Relaxed structures: Fm-3m NaI(110) on Cmcm TlI(001)

2 cells of NaI(110) on 2 of TlI(001), with [1-10] along [100]; the film is strained by +1.8% and +0.7% in the plane and −0.9% along its normal. The learned potential PET-MAD placed the film on the substrate, for up to three pairs of terminations. DFT then relaxed up to 6 Å on each side of the interface, with the rest of the substrate held and the rest of the film rigid, and the same atoms of each slab alone.

The interface (30 I, 16 Na and 14 Tl atoms), relaxed in r2SCAN+rVV10:
60
Lattice="4.5926 0 0 0 12.8522 0 0 0 48" pbc="T T F"
I 2.293 1.526 6.902
I 4.589 7.952 6.902
Tl 2.289 4.949 6.973
Tl 4.585 11.375 6.973
Tl 4.591 1.307 9.488
I 4.589 4.619 9.518
Tl 2.295 7.733 9.488
I 2.293 11.045 9.518
I 2.296 1.752 12.194
Tl 2.296 5.073 12.194
I 0 8.178 12.194
Tl 0 11.499 12.194
Tl 0 1.353 14.801
I 0 4.674 14.801
Tl 2.296 7.779 14.801
I 2.296 11.101 14.801
I 2.296 1.752 17.409
Tl 2.296 5.073 17.409
I 0 8.178 17.409
Tl 0 11.499 17.409
I 0.001 4.662 19.908
Tl 0.005 1.319 20.013
Tl 2.294 7.863 20.057
I 2.294 11.105 20.084
Tl 2.297 5.173 22.391
I 2.303 1.783 22.559
Tl 4.585 11.58 22.773
I 4.588 8.113 22.939
Na 2.286 8.123 25.318
I 2.283 11.35 25.414
Na 2.273 1.763 25.608
I 2.272 4.929 25.676
I 4.574 8.169 27.64
I 4.57 1.684 27.71
Na 4.575 11.325 27.667
Na 4.569 4.969 27.759
Na 2.274 8.15 29.897
I 2.275 11.359 29.93
Na 2.273 1.712 29.962
I 2.274 4.925 29.985
I 4.569 1.715 32.183
Na 4.569 4.928 32.183
I 4.569 8.141 32.183
Na 4.569 11.354 32.183
Na 2.273 1.715 34.419
I 2.273 4.928 34.419
Na 2.273 8.141 34.419
I 2.273 11.354 34.419
I 4.569 1.715 36.655
Na 4.569 4.928 36.655
I 4.569 8.141 36.655
Na 4.569 11.354 36.655
I 2.273 4.929 38.857
I 2.273 11.356 38.857
Na 2.277 1.718 38.988
Na 2.277 8.144 38.988
Na 4.568 4.933 40.882
Na 4.568 11.359 40.882
I 4.571 1.716 41.143
I 4.571 8.142 41.143

The strained slab of Fm-3m NaI(110) alone (16 I and 16 Na atoms), relaxed in r2SCAN+rVV10:
32
Lattice="4.5926 0 0 0 12.8522 0 0 0 28.8" pbc="T T F"
I 2.272 4.931 6.565
I 2.272 11.357 6.565
Na 2.271 1.72 6.845
Na 2.271 8.146 6.845
Na 4.569 4.93 8.712
Na 4.569 11.357 8.712
I 4.568 1.718 8.87
I 4.568 8.145 8.87
I 2.272 4.93 11.042
I 2.272 11.356 11.042
Na 2.272 1.716 11.092
Na 2.272 8.142 11.092
I 4.569 1.717 13.276
Na 4.569 4.93 13.276
I 4.569 8.143 13.276
Na 4.569 11.356 13.276
Na 2.273 1.717 15.512
I 2.273 4.93 15.512
Na 2.273 8.143 15.512
I 2.273 11.356 15.512
I 4.569 1.717 17.748
Na 4.569 4.93 17.748
I 4.569 8.143 17.748
Na 4.569 11.356 17.748
I 2.273 4.932 19.95
I 2.273 11.358 19.95
Na 2.277 1.72 20.081
Na 2.277 8.146 20.081
Na 4.568 4.935 21.975
Na 4.568 11.361 21.975
I 4.571 1.718 22.235
I 4.571 8.145 22.235
